Relaxed structures from a DFT study of CF3COOH adsorbed on bare Ge(100), with buckled dimers (p(2×2))

They can include metastable forms and reference structures, such as a clean host or a free molecule. Learned potentials proposed many of the starting structures, and made any amorphous part.

A slab (C2F3Ge56H17O2), relaxed in r2SCAN+rVV10 with the first 32 atoms held:
80
Lattice="11.3135 0 0 0 11.3135 0 0 0 31" pbc="T T F"
H 3.683 0.842 5.007
H 9.322 0.855 5
H 4.815 1.974 5.007
H 10.459 1.992 5
H 0.855 3.665 5
H 6.498 3.683 5.007
H 1.992 4.802 5
H 7.63 4.815 5.007
H 3.665 6.511 5
H 9.34 6.498 5.007
H 4.802 7.649 5
H 10.472 7.63 5.007
H 0.842 9.34 5.007
H 6.511 9.322 5
H 1.974 10.472 5.007
H 7.649 10.459 5
Ge 2.828 0 5.938
Ge 8.485 0 5.938
Ge 0 2.828 5.938
Ge 5.657 2.828 5.938
Ge 2.828 5.657 5.938
Ge 8.485 5.657 5.938
Ge 0 8.485 5.938
Ge 5.657 8.485 5.938
Ge 1.414 1.414 7.353
Ge 7.071 1.414 7.353
Ge 4.243 4.243 7.353
Ge 9.899 4.243 7.353
Ge 1.414 7.071 7.353
Ge 7.071 7.071 7.353
Ge 4.243 9.899 7.353
Ge 9.899 9.899 7.353
Ge 11.306 0.008 8.752
Ge 8.525 2.789 8.752
Ge 2.783 2.875 8.766
Ge 0.011 5.647 8.769
Ge 5.648 5.664 8.752
Ge 2.864 8.446 8.752
Ge 8.457 8.515 8.768
Ge 5.663 11.309 8.766
Ge 4.22 1.443 10.097
Ge 7.091 4.225 10.074
Ge 9.89 7.085 10.113
Ge 1.431 9.882 10.078
Ge 9.927 1.401 10.238
Ge 4.25 7.043 10.235
Ge 1.395 4.262 10.279
Ge 7.059 9.914 10.252
Ge 5.671 2.836 11.479
Ge 8.505 5.608 11.47
Ge 0.047 8.471 11.48
Ge 2.828 11.305 11.473
Ge 8.478 0.03 11.69
Ge 11.303 2.812 11.724
Ge 2.844 5.666 11.727
Ge 5.621 8.496 11.677
Ge 7.088 7.008 12.98
Ge 9.964 9.878 13.01
Ge 1.578 1.453 13.065
Ge 7.111 1.567 13.07
Ge 4.207 4.084 13.074
Ge 9.743 4.181 13.065
Ge 1.484 7.236 13.07
Ge 4.093 9.863 13.064
Ge 4.968 0.692 13.832
Ge 6.351 4.887 13.906
Ge 0.789 10.623 13.904
Ge 10.807 6.173 14.022
Ge 9.055 7.893 14.09
Ge 3.277 2.379 14.675
Ge 8.084 3.227 14.71
Ge 2.445 8.89 14.72
O 10.548 6.459 15.872
C 9.424 7.243 16.021
O 8.3 6.508 16.424
F 10.76 9.102 16.636
H 8.618 5.83 17.038
C 9.704 8.358 17.026
F 8.653 9.183 17.142
F 9.979 7.873 18.247

A slab (C2F3Ge56H17O2), relaxed in r2SCAN+rVV10 with the first 32 atoms held:
80
Lattice="11.3135 0 0 0 11.3135 0 0 0 31" pbc="T T F"
H 3.683 0.842 5.007
H 9.322 0.855 5
H 4.815 1.974 5.007
H 10.459 1.992 5
H 0.855 3.665 5
H 6.498 3.683 5.007
H 1.992 4.802 5
H 7.63 4.815 5.007
H 3.665 6.511 5
H 9.34 6.498 5.007
H 4.802 7.649 5
H 10.472 7.63 5.007
H 0.842 9.34 5.007
H 6.511 9.322 5
H 1.974 10.472 5.007
H 7.649 10.459 5
Ge 2.828 0 5.938
Ge 8.485 0 5.938
Ge 0 2.828 5.938
Ge 5.657 2.828 5.938
Ge 2.828 5.657 5.938
Ge 8.485 5.657 5.938
Ge 0 8.485 5.938
Ge 5.657 8.485 5.938
Ge 1.414 1.414 7.353
Ge 7.071 1.414 7.353
Ge 4.243 4.243 7.353
Ge 9.899 4.243 7.353
Ge 1.414 7.071 7.353
Ge 7.071 7.071 7.353
Ge 4.243 9.899 7.353
Ge 9.899 9.899 7.353
Ge 11.303 0.01 8.76
Ge 8.528 2.785 8.761
Ge 2.785 2.872 8.76
Ge 0.007 5.646 8.757
Ge 5.65 5.664 8.763
Ge 2.871 8.443 8.76
Ge 8.441 8.528 8.761
Ge 5.668 11.306 8.757
Ge 4.228 1.436 10.076
Ge 7.094 4.22 10.088
Ge 9.879 7.088 10.077
Ge 1.435 9.879 10.08
Ge 9.918 1.394 10.265
Ge 1.39 4.264 10.26
Ge 4.262 7.05 10.262
Ge 7.049 9.923 10.26
Ge 2.821 0.021 11.449
Ge 5.651 2.832 11.474
Ge 8.483 5.663 11.474
Ge 11.292 8.495 11.452
Ge 8.479 0.002 11.722
Ge 11.311 2.834 11.721
Ge 2.823 5.659 11.718
Ge 5.654 8.489 11.717
Ge 1.576 1.441 13.024
Ge 1.411 7.214 13.034
Ge 9.869 9.737 13.028
Ge 4.097 9.899 13.033
Ge 7.1 1.571 13.066
Ge 4.202 4.095 13.068
Ge 9.741 4.209 13.067
Ge 7.217 7.108 13.066
Ge 4.953 0.719 13.847
Ge 10.59 6.356 13.847
Ge 6.347 4.963 13.851
Ge 0.623 10.69 13.956
Ge 2.376 8.934 14.563
Ge 3.244 2.388 14.666
Ge 8.04 3.27 14.679
Ge 8.922 8.066 14.667
O 0.006 0.025 15.853
H 1.705 9.673 16.479
C 0.398 11.011 16.973
O 1.288 10.141 17.297
F 10.27 1.361 17.839
C 11.075 0.376 18.207
F 10.369 10.782 18.89
F 0.714 0.864 19.004

A slab (C2F3Ge56H17O2), relaxed in r2SCAN+rVV10 with the first 32 atoms held:
80
Lattice="11.3135 0 0 0 11.3135 0 0 0 31" pbc="T T F"
H 3.683 0.842 5.007
H 9.322 0.855 5
H 4.815 1.974 5.007
H 10.459 1.992 5
H 0.855 3.665 5
H 6.498 3.683 5.007
H 1.992 4.802 5
H 7.63 4.815 5.007
H 3.665 6.511 5
H 9.34 6.498 5.007
H 4.802 7.649 5
H 10.472 7.63 5.007
H 0.842 9.34 5.007
H 6.511 9.322 5
H 1.974 10.472 5.007
H 7.649 10.459 5
Ge 2.828 0 5.938
Ge 8.485 0 5.938
Ge 0 2.828 5.938
Ge 5.657 2.828 5.938
Ge 2.828 5.657 5.938
Ge 8.485 5.657 5.938
Ge 0 8.485 5.938
Ge 5.657 8.485 5.938
Ge 1.414 1.414 7.353
Ge 7.071 1.414 7.353
Ge 4.243 4.243 7.353
Ge 9.899 4.243 7.353
Ge 1.414 7.071 7.353
Ge 7.071 7.071 7.353
Ge 4.243 9.899 7.353
Ge 9.899 9.899 7.353
Ge 11.306 0.007 8.763
Ge 8.527 2.786 8.76
Ge 2.785 2.872 8.76
Ge 0.011 5.649 8.757
Ge 5.647 5.667 8.76
Ge 2.872 8.442 8.762
Ge 8.442 8.529 8.76
Ge 5.664 11.303 8.757
Ge 4.222 1.431 10.077
Ge 7.091 4.222 10.08
Ge 9.884 7.093 10.076
Ge 1.437 9.877 10.088
Ge 9.92 1.394 10.261
Ge 1.393 4.267 10.26
Ge 4.262 7.052 10.265
Ge 7.047 9.922 10.26
Ge 8.478 5.678 11.449
Ge 2.826 0.006 11.474
Ge 5.636 2.838 11.453
Ge 11.308 8.489 11.475
Ge 8.481 0.003 11.718
Ge 11.312 2.833 11.717
Ge 2.823 5.659 11.722
Ge 5.655 8.492 11.721
Ge 7.071 1.559 13.035
Ge 4.214 4.081 13.029
Ge 9.756 4.245 13.031
Ge 7.234 7.099 13.024
Ge 1.561 1.452 13.066
Ge 1.447 7.23 13.067
Ge 9.86 9.752 13.068
Ge 4.086 9.869 13.066
Ge 4.936 0.702 13.848
Ge 10.613 6.378 13.847
Ge 0.692 10.621 13.85
Ge 6.282 5.034 13.956
Ge 8.037 3.28 14.562
Ge 3.266 2.41 14.667
Ge 8.902 8.045 14.666
Ge 2.386 8.93 14.679
O 5.667 5.682 15.855
H 7.375 4.024 16.477
C 6.063 5.356 16.973
O 6.957 4.49 17.296
F 4.509 6.912 17.846
C 5.444 6.047 18.209
F 6.398 6.694 18.884
F 4.9 5.129 19.013

A slab (C2F3Ge56H17O2), relaxed in r2SCAN+rVV10 with the first 32 atoms held:
80
Lattice="11.3135 0 0 0 11.3135 0 0 0 31" pbc="T T F"
H 3.683 0.842 5.007
H 9.322 0.855 5
H 4.815 1.974 5.007
H 10.459 1.992 5
H 0.855 3.665 5
H 6.498 3.683 5.007
H 1.992 4.802 5
H 7.63 4.815 5.007
H 3.665 6.511 5
H 9.34 6.498 5.007
H 4.802 7.649 5
H 10.472 7.63 5.007
H 0.842 9.34 5.007
H 6.511 9.322 5
H 1.974 10.472 5.007
H 7.649 10.459 5
Ge 2.828 0 5.938
Ge 8.485 0 5.938
Ge 0 2.828 5.938
Ge 5.657 2.828 5.938
Ge 2.828 5.657 5.938
Ge 8.485 5.657 5.938
Ge 0 8.485 5.938
Ge 5.657 8.485 5.938
Ge 1.414 1.414 7.353
Ge 7.071 1.414 7.353
Ge 4.243 4.243 7.353
Ge 9.899 4.243 7.353
Ge 1.414 7.071 7.353
Ge 7.071 7.071 7.353
Ge 4.243 9.899 7.353
Ge 9.899 9.899 7.353
Ge 11.304 0.012 8.758
Ge 8.528 2.783 8.763
Ge 2.785 2.872 8.756
Ge 0.007 5.649 8.761
Ge 5.647 5.665 8.758
Ge 2.872 8.443 8.763
Ge 8.44 8.53 8.758
Ge 5.669 11.301 8.761
Ge 4.223 1.436 10.074
Ge 7.092 4.226 10.08
Ge 9.874 7.096 10.078
Ge 1.433 9.884 10.08
Ge 9.916 1.384 10.267
Ge 1.393 4.259 10.258
Ge 4.273 7.055 10.263
Ge 7.053 9.918 10.268
Ge 2.835 0.004 11.463
Ge 5.659 2.822 11.461
Ge 8.491 5.647 11.46
Ge 0.005 8.487 11.457
Ge 11.307 2.826 11.712
Ge 2.831 5.659 11.705
Ge 5.677 8.476 11.734
Ge 8.493 11.293 11.739
Ge 1.54 1.421 13.044
Ge 4.222 4.104 13.039
Ge 9.748 4.228 13.019
Ge 1.436 7.231 13.005
Ge 7.11 1.572 13.063
Ge 7.254 7.092 13.075
Ge 9.864 9.705 13.085
Ge 4.093 9.866 13.056
Ge 6.37 4.952 13.832
Ge 0.694 10.583 13.84
Ge 4.982 0.681 13.872
Ge 10.707 6.272 13.971
Ge 3.259 2.381 14.591
Ge 2.392 8.899 14.645
Ge 8.071 3.278 14.655
Ge 8.938 8.014 14.745
O 0.562 5.128 15.557
H 2.455 3.828 16.242
C 1.249 5.291 16.551
O 2.257 4.556 16.912
F 0.156 7.324 17.056
C 0.955 6.4 17.586
F 2.071 6.982 18.013
F 0.33 5.848 18.635
